Relaxed point defects in BaGeTeO6 (P312)

Each is one defect in a periodic cell, named by the atoms that it adds and removes. Nearby atoms may have rearranged, and its site needn't be the most stable one. Unless it was free, the lattice is the bulk crystal's, which may come from another functional.

O in place of one Ba atom (Ba7Ge8O49Te8, charge +3, atomic moments summing to 0.8 μB), loosely relaxed in r2SCAN:
72
Lattice="-5.1098 -8.8503 0 -10.2195 0 0 0 0 -11.6956" pbc="T T T"
O -5.335 -8.342 -10.62
O -6.605 -8.553 -10.084
O -4.607 -7.372 -10.084
O -9.204 -7.17 -9.875
O -11.809 -6.251 -9.899
O -9.674 -4.511 -9.903
O -6.625 -2.727 -9.896
O -9.194 -1.786 -9.891
O -7.105 -0.076 -9.897
O -4.493 -4.44 -9.796
O -11.783 -2.729 -9.845
O -4.007 -1.723 -9.847
O -6.763 -5.873 -9.744
Te -7.665 -7.227 -8.764
Ge -10.248 -5.908 -8.794
Te -10.171 -2.998 -8.804
Te -5.096 -2.898 -8.768
Ge -7.683 -1.571 -8.818
Te -12.663 -7.513 -8.749
Ge -5.223 -5.751 -8.687
Ge -2.509 -1.671 -8.683
O -2.971 -0.036 -7.958
O -13.821 -6.245 -7.946
O -11.184 -7.164 -7.659
O -6.115 -7.055 -7.655
O -10.836 -4.468 -7.736
O -8.602 -2.804 -7.7
O -11.159 -1.756 -7.68
O -6.109 -1.645 -7.739
O -8.282 -0.074 -7.724
O -8.738 -6.171 -7.635
O -5.645 -4.342 -7.589
O -3.564 -2.689 -7.59
Ba -12.735 -4.469 -5.831
Ba -7.681 -4.432 -5.787
Ba -5.04 -0.064 -5.834
Ba -10.223 -0.036 -5.826
O -9.237 -7.112 -4.064
O -9.685 -4.451 -4.06
O -4.522 -4.427 -4.052
O -6.648 -2.7 -4.061
O -9.222 -1.708 -4.059
O -4.13 -7.137 -4.012
O -11.781 -6.153 -4.033
O -1.579 -2.7 -4.034
O -4.097 -1.708 -4.019
O -7.071 -0.023 -4.028
O -1.988 -0.001 -4.01
O -6.652 -6.135 -3.827
Ge -10.244 -5.889 -2.951
Te -10.208 -2.952 -2.966
Ge -7.663 -1.51 -2.98
Te -12.757 -7.391 -2.938
Te -7.761 -7.432 -2.901
Ge -4.989 -5.844 -2.923
Te -5.101 -2.942 -2.942
Ge -2.555 -1.494 -2.935
O -11.186 -7.151 -1.859
O -6.134 -7.069 -1.854
O -13.711 -6.113 -1.854
O -10.8 -4.425 -1.863
O -8.605 -2.77 -1.948
O -6.121 -1.723 -1.856
O -8.714 -6.162 -1.838
O -5.628 -4.429 -1.84
O -3.527 -2.71 -1.845
O -11.213 -1.726 -1.84
O -3.182 -0.055 -1.841
O -8.216 -0.034 -1.844
Ba -7.705 -4.35 -0.084
Ba -12.742 -4.383 -0.027
Ba -5.148 -0.045 -0.039

O in place of one Ba atom (Ba7Ge8O49Te8, charge -1, atomic moments summing to 0.8 μB), loosely relaxed in r2SCAN:
72
Lattice="-5.1098 -8.8503 0 -10.2195 0 0 0 0 -11.6956" pbc="T T T"
Ba -10.244 -8.843 -11.655
Ba -2.597 -4.477 -11.662
Ba -7.639 -4.458 -11.647
O -9.237 -7.124 -9.858
O -4.122 -7.112 -9.857
O -11.764 -6.13 -9.861
O -9.632 -4.441 -9.856
O -4.537 -4.424 -9.853
O -9.216 -1.706 -9.851
O -1.983 -0.015 -9.853
O -6.689 -6.081 -9.797
O -1.605 -2.753 -9.833
O -6.683 -2.712 -9.848
O -4.126 -1.699 -9.848
O -7.03 -0.013 -9.803
Te -12.792 -7.373 -8.782
Te -7.65 -7.398 -8.778
Ge -10.213 -5.897 -8.766
Ge -5.095 -5.919 -8.775
Te -10.212 -2.931 -8.791
Te -5.11 -2.945 -8.757
Ge -7.69 -1.472 -8.776
Ge -2.542 -1.461 -8.786
O -11.214 -7.109 -7.682
O -6.084 -7.132 -7.667
O -8.669 -6.164 -7.67
O -3.543 -6.124 -7.653
O -10.774 -4.428 -7.681
O -5.657 -4.442 -7.671
O -8.651 -2.706 -7.657
O -3.535 -2.693 -7.675
O -6.128 -1.728 -7.662
O -1.005 -1.718 -7.674
O -8.238 -0.004 -7.668
O -3.126 -0.015 -7.653
Ba -10.245 -8.818 -5.907
Ba -5.106 -8.84 -5.894
Ba -12.753 -4.403 -5.877
Ba -7.638 -4.442 -5.912
O -9.668 -4.459 -4.067
O -4.139 -1.741 -4.081
O -4.146 -7.155 -4.018
O -9.237 -7.132 -4.025
O -11.789 -6.138 -4.014
O -6.676 -6.121 -4.043
O -4.544 -4.454 -4.03
O -6.704 -2.711 -4.021
O -9.223 -1.703 -4.006
O -7.077 -0.004 -4.04
O -1.987 -0.011 -4.018
O -1.548 -2.649 -3.853
Ge -2.676 -1.416 -2.978
Te -12.797 -7.392 -2.916
Te -7.656 -7.35 -2.925
Ge -10.238 -5.935 -2.94
Ge -5.122 -5.93 -2.922
Te -10.119 -3.004 -2.944
Te -5.128 -2.978 -2.949
Ge -7.638 -1.44 -2.921
O -8.337 -8.847 -1.903
O -6.103 -7.136 -1.853
O -8.679 -6.104 -1.859
O -3.538 -6.089 -1.889
O -8.571 -2.77 -1.883
O -3.53 -2.696 -1.877
O -6.072 -1.698 -1.865
O -11.205 -7.125 -1.837
O -10.779 -4.418 -1.844
O -5.687 -4.437 -1.842
O -8.235 -0.024 -1.85
O -0.975 -1.654 -1.749
O -10.751 -1.018 -0.671

O in place of one Ba atom (Ba7Ge8O49Te8, charge -3, atomic moments summing to 0.9 μB), loosely relaxed in r2SCAN:
72
Lattice="-5.1098 -8.8503 0 -10.2195 0 0 0 0 -11.6956" pbc="T T T"
O -12.119 -8.823 -9.81
O -9.212 -7.136 -9.837
O -4.114 -7.082 -9.834
O -11.738 -6.074 -9.843
O -6.678 -6.087 -9.773
O -9.58 -4.421 -9.822
O -4.545 -4.404 -9.819
O -6.688 -2.689 -9.835
O -9.229 -1.67 -9.817
O -4.119 -1.702 -9.801
O -1.963 -0.038 -9.795
O -11.848 -2.827 -9.692
Te -12.771 -7.324 -8.783
Ge -10.176 -5.889 -8.758
Te -10.188 -2.921 -8.752
Ge -7.68 -1.422 -8.776
Te -7.62 -7.407 -8.744
Ge -5.091 -5.896 -8.74
Te -5.128 -2.939 -8.718
Ge -2.541 -1.48 -8.726
O -13.337 -8.805 -7.668
O -11.188 -7.096 -7.678
O -8.636 -6.171 -7.651
O -3.514 -6.064 -7.653
O -6.122 -1.677 -7.66
O -6.044 -7.151 -7.648
O -10.685 -4.43 -7.627
O -5.715 -4.427 -7.643
O -8.624 -2.655 -7.637
O -3.563 -2.69 -7.616
O -11.21 -1.722 -7.618
O -3.118 -0.017 -7.617
Ba -10.223 -8.797 -5.852
Ba -7.773 -4.399 -5.816
Ba -12.65 -4.341 -5.794
Ba -10.18 -0.086 -5.804
O -9.044 -1.81 -4.15
O -4.091 -1.724 -4.16
O -7.092 -8.749 -4.07
O -9.236 -7.023 -4.087
O -4.464 -4.498 -4.055
O -6.566 -2.721 -4.149
O -1.552 -2.497 -4.094
O -7.065 -0.011 -4.09
O -4.177 -7.202 -3.997
O -11.838 -6.177 -4.014
O -6.668 -6.044 -4.035
O -9.78 -4.441 -4.039
Te -7.681 -7.297 -2.959
Te -5.046 -2.977 -3.034
Ge -7.579 -1.515 -3.009
Ge -2.601 -1.388 -3.03
Te -12.807 -7.453 -2.916
Ge -10.288 -5.912 -2.922
Ge -5.103 -5.93 -2.914
Te -10.139 -2.932 -2.872
O -8.47 -8.786 -2.045
O -8.32 -2.891 -1.981
O -3.487 -2.723 -1.982
O -5.974 -1.671 -1.976
O -11.194 -7.238 -1.881
O -13.752 -6.146 -1.867
O -8.699 -6.104 -1.858
O -5.628 -4.409 -1.873
O -8.233 -0.118 -1.907
O -6.149 -7.08 -1.843
O -10.826 -4.564 -1.773
O -1.204 -1.302 -1.693
O -1.541 -1.829 -0.436
Ba -7.62 -4.477 -0.017
Ba -2.56 -4.3 -0.034
Ba -5.032 -0.042 -0.019

O in place of one Te atom (Ba8Ge8O49Te7, charge +2), loosely relaxed in r2SCAN:
72
Lattice="-5.1098 -8.8503 0 -10.2195 0 0 0 0 -11.6956" pbc="T T T"
O -6.586 -2.7 -9.984
O -9.152 -1.951 -10.044
O -7.173 -8.811 -9.884
O -4.474 -7.41 -9.886
O -4.496 -4.499 -9.899
O -1.607 -2.695 -9.896
O -4.104 -1.701 -9.87
O -13.455 -8.116 -9.844
O -6.719 -6.093 -9.795
O -9.711 -4.498 -9.841
O -9.357 -7.155 -9.661
O -11.865 -5.965 -9.448
Ge -7.678 -1.75 -8.863
Ge -5.096 -5.937 -8.8
Te -5.029 -2.987 -8.804
Te -10.265 -2.944 -8.821
Ge -2.553 -1.436 -8.792
Te -7.663 -7.371 -8.707
Ge -10.129 -5.806 -8.598
O -8.173 -0.001 -8.568
O -12.473 -6.713 -8.361
O -6.14 -1.752 -7.761
O -0.942 -1.603 -7.796
O -6.042 -7.122 -7.655
O -13.635 -5.966 -7.745
O -5.583 -4.466 -7.687
O -8.678 -2.698 -7.693
O -3.494 -2.689 -7.696
O -10.741 -4.324 -7.591
O -3.094 -0.013 -7.637
O -8.644 -6.145 -7.539
O -11.399 -6.803 -7.405
Ba -7.581 -4.399 -5.777
Ba -5.07 -0.09 -5.788
Ba -10.177 -0.032 -5.818
Ba -2.542 -4.382 -5.732
O -11.729 -2.739 -4.05
O -9.232 -7.216 -3.995
O -14.336 -7.134 -4.028
O -11.752 -6.152 -3.997
O -6.667 -6.172 -4.019
O -9.584 -4.508 -4.016
O -4.566 -4.457 -4.018
O -6.645 -2.675 -4.012
O -9.183 -1.751 -4.031
O -4.065 -1.765 -4.024
O -1.937 -0.066 -4.031
O -7.088 -0.013 -4.027
Te -10.165 -3.014 -2.954
Ge -2.512 -1.544 -2.953
Te -12.774 -7.386 -2.923
Te -7.632 -7.435 -2.938
Ge -10.195 -5.963 -2.92
Ge -5.111 -5.923 -2.927
Te -5.096 -2.972 -2.908
Ge -7.641 -1.469 -2.922
O -6.064 -7.174 -1.852
O -8.609 -2.718 -1.851
O -11.212 -1.828 -1.856
O -11.207 -7.16 -1.812
O -8.656 -6.242 -1.816
O -3.551 -6.138 -1.847
O -10.722 -4.487 -1.835
O -5.699 -4.456 -1.837
O -3.507 -2.757 -1.844
O -6.072 -1.698 -1.832
O -3.057 -0.087 -1.839
O -8.245 -0.024 -1.839
Ba -10.087 -8.836 -0.072
Ba -12.733 -4.459 -0.084
Ba -7.708 -4.466 -0.067
Ba -0.105 -0.177 -0.12

O in place of one Te atom (Ba8Ge8O49Te7, charge -2), loosely relaxed in r2SCAN:
72
Lattice="-5.1098 -8.8503 0 -10.2195 0 0 0 0 -11.6956" pbc="T T T"
Ba -10.309 -8.833 -11.592
Ba -12.723 -4.508 -11.596
Ba -7.73 -4.371 -11.628
Ba -10.142 -0.013 -11.649
O -7.306 -0.022 -10.157
O -6.621 -2.649 -9.955
O -9.224 -1.849 -10.043
O -6.645 -6.168 -9.901
O -4.572 -4.431 -9.878
O -11.792 -2.733 -9.86
O -4.05 -1.705 -9.893
O -1.963 0.001 -9.87
O -14.291 -7.099 -9.841
O -9.705 -4.529 -9.827
O -9.318 -7.219 -9.738
O -11.779 -6.031 -9.732
O -13.202 -7.281 -8.985
Ge -7.673 -1.303 -8.929
Te -7.691 -7.381 -8.767
Te -10.164 -2.963 -8.816
Te -5.103 -2.898 -8.81
Ge -2.509 -1.482 -8.777
Ge -5.162 -5.846 -8.742
Ge -10.369 -5.982 -8.551
O -8.544 -2.674 -7.82
O -11.144 -1.644 -7.762
O -6.067 -1.598 -7.806
O -8.391 -0.096 -7.781
O -6.103 -7.121 -7.699
O -3.656 -6.156 -7.739
O -8.558 -6.077 -7.699
O -5.728 -4.368 -7.691
O -3.511 -2.732 -7.714
O -3.097 -0.034 -7.666
O -10.658 -4.289 -7.565
O -11.096 -6.807 -7.172
Ba -12.666 -4.688 -5.985
Ba -15.264 -8.808 -5.943
Ba -10.307 -8.783 -5.946
Ba -7.766 -4.365 -5.904
O -9.255 -7.156 -3.977
O -4.126 -7.125 -4.005
O -6.688 -6.124 -4.002
O -9.648 -4.461 -3.988
O -4.508 -4.447 -3.994
O -6.68 -2.724 -4.012
O -1.595 -2.747 -4.003
O -9.222 -1.733 -4.037
O -4.127 -1.685 -3.98
O -7.096 -0.013 -4.004
O -1.958 -0.024 -4.002
O -11.784 -6.129 -3.942
Te -12.785 -7.387 -2.898
Te -7.664 -7.398 -2.915
Ge -10.215 -5.919 -2.885
Ge -5.125 -5.9 -2.919
Te -10.233 -2.958 -2.93
Te -5.099 -2.958 -2.917
Ge -7.661 -1.493 -2.937
Ge -2.561 -1.488 -2.921
O -8.646 -2.718 -1.855
O -6.081 -7.157 -1.839
O -11.213 -7.147 -1.798
O -3.576 -6.161 -1.803
O -8.653 -6.143 -1.813
O -10.783 -4.44 -1.81
O -5.715 -4.443 -1.835
O -3.522 -2.739 -1.824
O -6.115 -1.717 -1.836
O -0.986 -1.701 -1.84
O -8.263 -0.036 -1.847
O -3.141 -0.026 -1.826

O in place of one Te atom (Ba8Ge8O49Te7, charge -4), loosely relaxed in r2SCAN:
72
Lattice="-5.1098 -8.8503 0 -10.2195 0 0 0 0 -11.6956" pbc="T T T"
Ba -7.736 -4.226 -11.575
Ba -10.124 -0.004 -11.577
Ba -10.33 -8.797 -11.478
Ba -12.766 -4.781 -11.54
O -4.34 -6.696 -10.657
O -7.143 -0.322 -10.055
O -7.25 -8.84 -9.961
O -6.866 -6.069 -9.954
O -4.553 -4.28 -10.007
O -9.249 -1.89 -10.044
O -1.67 -2.737 -9.905
O -9.802 -4.591 -9.817
O -6.701 -2.855 -9.666
O -4.218 -1.614 -9.693
O -9.422 -7.224 -9.537
O -11.825 -6.132 -9.473
Ge -5.027 -5.981 -9.196
Te -10.242 -2.966 -8.866
Te -7.669 -7.352 -8.781
O -12.747 -7.011 -8.78
Ge -2.574 -1.458 -8.785
Te -5.086 -3.032 -8.688
Ge -7.635 -1.363 -8.718
Ge -10.278 -5.92 -8.37
O -13.704 -6.169 -8.084
O -5.903 -7.289 -8.036
O -0.928 -1.567 -7.871
O -8.672 -2.772 -7.808
O -5.489 -4.667 -7.74
O -3.415 -2.787 -7.689
O -8.149 -8.835 -7.619
O -8.427 -6.026 -7.628
O -10.793 -4.229 -7.575
O -6.046 -2.01 -7.441
O -8.001 -0.308 -7.327
O -10.946 -6.625 -6.899
Ba -15.185 -8.822 -6.065
Ba -10.455 -8.837 -6.01
Ba -12.776 -4.78 -6.02
Ba -7.551 -4.214 -5.981
O -4.105 -7.089 -4.081
O -6.721 -6.132 -4.05
O -4.591 -4.41 -4.05
O -12.175 -8.825 -3.961
O -9.578 -4.443 -3.988
O -1.605 -2.778 -4.024
O -6.698 -2.658 -3.985
O -9.227 -1.691 -4.034
O -4.149 -1.673 -3.973
O -1.965 -0.038 -4.023
O -9.294 -7.193 -3.947
O -11.762 -6.091 -3.943
Ge -5.159 -5.889 -2.979
Te -10.23 -2.949 -2.957
Te -7.675 -7.415 -2.936
Te -12.788 -7.333 -2.915
Ge -10.191 -5.898 -2.886
Te -5.121 -2.938 -2.902
Ge -2.566 -1.498 -2.937
Ge -7.678 -1.443 -2.91
O -13.406 -8.822 -1.857
O -6.06 -7.18 -1.916
O -3.592 -6.072 -1.912
O -5.768 -4.438 -1.875
O -8.662 -2.668 -1.852
O -0.991 -1.689 -1.888
O -11.248 -7.086 -1.762
O -8.629 -6.136 -1.816
O -10.768 -4.421 -1.818
O -3.524 -2.775 -1.839
O -6.125 -1.697 -1.796
O -3.145 -0.038 -1.838

O in place of one Te atom (Ba8Ge8O49Te7, charge +3, atomic moments summing to 0.9 μB), loosely relaxed in r2SCAN:
72
Lattice="-5.1098 -8.8503 0 -10.2195 0 0 0 0 -11.6956" pbc="T T T"
O -14.373 -7.317 -9.985
O -6.556 -2.757 -9.983
O -9.122 -1.941 -10.013
O -7.09 -8.798 -9.863
O -13.483 -8.32 -9.859
O -1.579 -2.691 -9.893
O -4.055 -1.69 -9.891
O -6.664 -6.089 -9.786
O -9.671 -4.489 -9.825
O -4.465 -4.505 -9.844
O -9.319 -7.149 -9.686
O -11.865 -5.934 -9.505
Ge -7.652 -1.845 -8.857
Te -10.261 -2.956 -8.804
Te -4.987 -2.94 -8.808
Ge -2.509 -1.424 -8.786
Te -7.64 -7.372 -8.707
Ge -5.149 -5.826 -8.695
Ge -10.107 -5.814 -8.618
O -8.253 -0.007 -8.58
O -12.478 -6.685 -8.451
O -13.639 -5.949 -7.751
O -6.122 -1.656 -7.824
O -11.133 -1.61 -7.776
O -5.986 -7.124 -7.662
O -8.666 -2.709 -7.666
O -3.473 -2.663 -7.691
O -10.739 -4.358 -7.595
O -5.621 -4.365 -7.649
O -3.068 -0.005 -7.636
O -11.432 -6.873 -7.514
O -8.625 -6.149 -7.548
Ba -5.074 -0.071 -5.758
Ba -10.199 -0.045 -5.758
Ba -7.62 -4.412 -5.717
Ba -2.547 -4.387 -5.707
O -9.237 -7.214 -4.002
O -4.133 -7.131 -4.023
O -11.762 -6.172 -4.004
O -6.674 -6.18 -4.018
O -9.619 -4.515 -4.018
O -4.581 -4.448 -4.022
O -11.749 -2.736 -4.035
O -6.673 -2.675 -4.007
O -9.208 -1.761 -4.013
O -4.091 -1.753 -4.017
O -1.954 -0.069 -4.019
O -7.121 -0.025 -4.017
Te -12.792 -7.39 -2.919
Te -7.647 -7.431 -2.935
Ge -10.213 -5.976 -2.922
Ge -5.117 -5.914 -2.927
Te -10.182 -3.031 -2.942
Te -5.125 -2.966 -2.91
Ge -7.667 -1.478 -2.906
Ge -2.539 -1.544 -2.947
O -11.22 -7.172 -1.819
O -6.08 -7.156 -1.845
O -8.676 -6.248 -1.814
O -3.561 -6.136 -1.843
O -10.744 -4.506 -1.835
O -5.706 -4.454 -1.835
O -8.637 -2.725 -1.833
O -3.542 -2.742 -1.84
O -11.245 -1.859 -1.842
O -6.102 -1.704 -1.819
O -3.049 -0.082 -1.822
O -8.27 -0.026 -1.826
Ba -0.184 -0.187 -0.19
Ba -10.098 -8.838 -0.111
Ba -7.715 -4.487 -0.104
Ba -12.754 -4.425 -0.115

O in place of one Te atom (Ba8Ge8O49Te7, charge +1, atomic moments summing to 0.9 μB), loosely relaxed in r2SCAN:
72
Lattice="-5.1098 -8.8503 0 -10.2195 0 0 0 0 -11.6956" pbc="T T T"
O -6.614 -2.731 -9.992
O -9.157 -1.809 -9.997
O -2.145 -0.02 -9.965
O -13.429 -8.033 -9.865
O -11.781 -2.71 -9.895
O -4.1 -1.871 -9.95
O -9.322 -7.048 -9.803
O -6.675 -6.162 -9.765
O -9.544 -4.363 -9.788
O -4.51 -7.467 -9.746
O -4.444 -4.624 -9.722
O -11.769 -5.85 -9.513
Ge -7.631 -1.683 -8.88
Te -7.716 -7.422 -8.77
Te -5.07 -3.059 -8.79
Te -10.232 -2.85 -8.787
Ge -2.605 -1.492 -8.831
Ge -10.057 -5.727 -8.658
O -13.024 -8.748 -8.633
Ge -5.132 -6.022 -8.565
O -12.342 -6.554 -8.429
O -6.085 -1.699 -7.809
O -0.999 -1.543 -7.799
O -3.297 -0.072 -7.79
O -5.849 -4.41 -7.706
O -3.516 -2.753 -7.707
O -6.241 -7.262 -7.591
O -8.651 -6.182 -7.579
O -10.668 -4.263 -7.583
O -8.67 -2.525 -7.643
O -11.258 -6.779 -7.543
O -3.944 -6.258 -7.233
Ba -15.065 -8.776 -5.94
Ba -12.751 -4.538 -5.845
Ba -7.691 -4.408 -5.794
Ba -5.09 -0.031 -5.834
O -1.869 -0.04 -4.054
O -9.198 -7.202 -4.024
O -14.332 -7.128 -3.996
O -11.742 -6.206 -3.992
O -6.641 -6.109 -4.007
O -9.623 -4.534 -4.002
O -4.49 -4.433 -3.988
O -11.78 -2.798 -4.024
O -6.643 -2.718 -4.018
O -9.205 -1.798 -4.046
O -4.076 -1.706 -4.023
O -7.133 -0.048 -4.048
Te -7.599 -7.412 -2.97
Ge -2.491 -1.515 -2.986
Te -12.771 -7.423 -2.908
Ge -10.195 -5.989 -2.908
Ge -5.073 -5.892 -2.913
Te -10.197 -3.039 -2.944
Te -5.079 -2.944 -2.919
Ge -7.667 -1.519 -2.937
O -8.615 -2.776 -1.861
O -11.195 -1.801 -1.867
O -6.089 -1.692 -1.85
O -8.264 -0.064 -1.852
O -3.024 -0.057 -1.869
O -11.18 -7.232 -1.827
O -6.055 -7.129 -1.847
O -13.737 -6.161 -1.818
O -8.649 -6.245 -1.83
O -10.764 -4.516 -1.823
O -5.635 -4.429 -1.81
O -3.511 -2.685 -1.837
Ba -7.663 -4.542 -0.052
Ba -0.103 -0.115 -0.094
Ba -4.914 -0.033 -0.062
Ba -2.608 -4.413 -0.036

O in place of one Te atom (Ba8Ge8O49Te7, charge -1, atomic moments summing to 2.6 μB), loosely relaxed in r2SCAN:
72
Lattice="-5.1098 -8.8503 0 -10.2195 0 0 0 0 -11.6956" pbc="T T T"
Ba -2.596 -4.385 -11.669
Ba -0.04 -0.046 -11.68
Ba -10.316 -8.762 -11.63
Ba -7.607 -4.511 -11.648
O -11.484 -6.08 -10.209
O -12.513 -8.762 -9.982
O -9.084 -7.059 -9.992
O -14.229 -7.17 -9.905
O -6.49 -6.245 -9.863
O -9.523 -4.321 -9.854
O -11.768 -2.692 -9.857
O -6.713 -2.579 -9.881
O -4.111 -1.742 -9.902
O -4.535 -4.484 -9.835
O -1.951 -0.052 -9.836
O -9.262 -1.585 -9.732
O -12.94 -7.53 -9.382
Ge -10.231 -5.868 -8.919
Te -7.647 -7.393 -8.784
Te -5.13 -2.967 -8.803
Ge -2.572 -1.497 -8.765
Te -10.209 -2.911 -8.736
Ge -7.686 -1.38 -8.66
Ge -5.036 -5.956 -8.649
O -10.983 -7.013 -7.691
O -8.667 -6.124 -7.745
O -10.807 -4.417 -7.743
O -5.761 -4.428 -7.71
O -3.54 -2.76 -7.725
O -6.051 -1.71 -7.7
O -3.228 -0.023 -7.741
O -6.159 -7.164 -7.619
O -8.642 -2.685 -7.615
O -1.036 -1.706 -7.641
O -3.751 -6.203 -7.412
O -8.011 -0.116 -7.376
Ba -15.235 -8.771 -5.884
Ba -10.391 -8.814 -5.893
Ba -12.754 -4.492 -5.912
Ba -7.68 -4.48 -5.862
O -9.247 -7.13 -4.018
O -4.164 -7.131 -3.962
O -11.799 -6.159 -4.012
O -6.682 -6.118 -3.982
O -9.672 -4.436 -4.018
O -4.548 -4.425 -4.01
O -6.727 -2.715 -3.996
O -1.611 -2.715 -4.005
O -9.259 -1.699 -3.976
O -4.152 -1.664 -4.016
O -7.146 -0.021 -3.982
O -1.953 -0.001 -3.98
Te -12.803 -7.379 -2.895
Te -7.681 -7.373 -2.91
Ge -10.241 -5.907 -2.931
Ge -5.125 -5.879 -2.9
Te -10.258 -2.958 -2.916
Te -5.128 -2.93 -2.936
Ge -7.701 -1.486 -2.89
Ge -2.583 -1.464 -2.935
O -3.554 -2.696 -1.856
O -11.207 -7.149 -1.847
O -6.117 -7.105 -1.8
O -8.689 -6.121 -1.837
O -3.563 -6.119 -1.811
O -10.841 -4.452 -1.848
O -5.692 -4.413 -1.827
O -8.676 -2.733 -1.813
O -6.128 -1.695 -1.832
O -1.034 -1.719 -1.823
O -8.261 -0.011 -1.793
O -3.169 -0.002 -1.824

O in place of one Te atom (Ba8Ge8O49Te7, charge -3, atomic moments summing to 0.8 μB), loosely relaxed in r2SCAN:
72
Lattice="-5.1098 -8.8503 0 -10.2195 0 0 0 0 -11.6956" pbc="T T T"
Ba -12.782 -4.762 -11.558
Ba -7.739 -4.271 -11.619
Ba -10.178 0 -11.6
Ba -10.217 -8.799 -11.548
O -4.345 -6.719 -10.648
O -7.255 -8.84 -9.961
O -6.879 -6.071 -9.968
O -4.602 -4.267 -10.047
O -9.235 -1.844 -9.974
O -1.655 -2.732 -9.895
O -7.129 -0.243 -9.94
O -9.771 -4.569 -9.775
O -6.7 -2.757 -9.739
O -4.206 -1.607 -9.72
O -9.424 -7.214 -9.553
O -11.829 -6.09 -9.46
Ge -5.054 -5.972 -9.221
Te -7.673 -7.349 -8.785
O -12.737 -6.96 -8.761
Te -10.251 -2.958 -8.835
Ge -2.572 -1.456 -8.785
Te -5.086 -3.011 -8.718
Ge -7.659 -1.439 -8.696
Ge -10.257 -5.917 -8.356
O -13.711 -6.136 -8.102
O -5.91 -7.269 -8.036
O -5.535 -4.637 -7.794
O -8.672 -2.76 -7.753
O -0.943 -1.574 -7.839
O -3.438 -2.78 -7.7
O -8.144 -8.835 -7.625
O -8.421 -6.028 -7.628
O -10.77 -4.232 -7.544
O -6.07 -1.966 -7.493
O -8.06 -0.238 -7.439
O -10.93 -6.657 -6.909
Ba -15.267 -8.81 -6.019
Ba -10.377 -8.837 -5.979
Ba -12.766 -4.772 -6
Ba -7.557 -4.272 -5.93
O -4.105 -7.105 -4.077
O -6.71 -6.148 -4.052
O -12.175 -8.843 -3.971
O -9.581 -4.457 -3.989
O -4.585 -4.421 -4.046
O -11.824 -2.788 -4.032
O -6.691 -2.67 -3.98
O -9.227 -1.703 -4.038
O -4.142 -1.685 -3.971
O -1.972 -0.05 -4.023
O -9.284 -7.199 -3.949
O -11.76 -6.11 -3.94
Ge -5.149 -5.9 -2.976
Te -10.233 -2.961 -2.96
Te -12.784 -7.358 -2.915
Te -7.669 -7.42 -2.936
Ge -10.192 -5.91 -2.885
Te -5.113 -2.948 -2.896
Ge -7.677 -1.453 -2.911
Ge -2.562 -1.518 -2.936
O -6.061 -7.187 -1.911
O -3.584 -6.093 -1.911
O -5.759 -4.451 -1.872
O -8.662 -2.681 -1.858
O -0.992 -1.702 -1.887
O -13.398 -8.839 -1.847
O -11.237 -7.109 -1.765
O -8.633 -6.156 -1.808
O -10.765 -4.434 -1.817
O -3.522 -2.779 -1.826
O -6.121 -1.707 -1.791
O -3.134 -0.048 -1.836

O in place of one Ge atom (Ba8Ge7O49Te8, charge -2), loosely relaxed in r2SCAN:
72
Lattice="-5.1098 -8.8503 0 -10.2195 0 0 0 0 -11.6956" pbc="T T T"
Ba -10.345 -8.8 -11.597
Ba -7.43 -4.501 -11.554
Ba -2.604 -4.448 -11.629
Ba -0.037 -0.041 -11.635
O -4.843 -3.919 -10.57
O -6.865 -2.403 -10.055
O -12.427 -8.702 -9.912
O -8.987 -7.078 -9.882
O -4.122 -7.051 -9.932
O -6.391 -6.432 -9.885
O -11.703 -6.11 -9.87
O -4.132 -1.501 -9.859
O -9.566 -4.387 -9.837
O -1.594 -2.749 -9.821
O -9.384 -1.594 -9.723
O -1.823 -0.089 -9.62
O -5.128 -6.13 -9.293
Te -5.248 -2.926 -9.041
Ge -10.117 -5.924 -8.82
Ge -7.734 -1.375 -8.772
Te -12.747 -7.271 -8.669
Te -10.252 -2.967 -8.704
Ge -2.642 -1.547 -8.731
Te -7.579 -7.469 -8.534
O -5.995 -4.26 -8.034
O -3.651 -2.871 -7.877
O -6.115 -1.584 -7.85
O -11.022 -7.263 -7.816
O -8.67 -6.133 -7.652
O -10.771 -4.513 -7.688
O -13.323 -8.808 -7.618
O -8.678 -2.655 -7.632
O -3.271 -0.118 -7.624
O -13.509 -6.12 -7.491
O -1.136 -1.876 -7.537
O -6.342 -7.214 -7.212
Ba -7.417 -4.527 -5.993
Ba -2.553 -4.284 -5.918
Ba -5.229 -0.058 -5.883
Ba -10.176 -0.068 -5.85
O -4.549 -4.464 -4.055
O -9.255 -7.198 -3.965
O -4.16 -7.181 -3.967
O -6.692 -6.158 -3.965
O -11.79 -6.131 -4.01
O -9.582 -4.456 -3.992
O -11.727 -2.699 -3.991
O -6.659 -2.683 -4.028
O -4.061 -1.726 -4.035
O -7.1 -0.013 -3.979
O -9.194 -1.701 -3.932
O -1.929 -0.024 -3.935
Te -5.081 -2.962 -2.953
Te -12.782 -7.373 -2.908
Te -7.677 -7.4 -2.87
Ge -10.214 -5.912 -2.927
Ge -5.128 -5.917 -2.923
Te -10.17 -2.983 -2.886
Ge -7.635 -1.487 -2.877
Ge -2.513 -1.501 -2.897
O -5.699 -4.435 -1.887
O -3.491 -2.771 -1.884
O -6.045 -1.696 -1.852
O -11.208 -7.127 -1.829
O -6.099 -7.127 -1.78
O -8.672 -6.144 -1.804
O -3.564 -6.122 -1.837
O -10.81 -4.458 -1.84
O -8.585 -2.756 -1.792
O -11.185 -1.744 -1.79
O -3.135 -0.053 -1.786
O -8.213 -0.014 -1.786
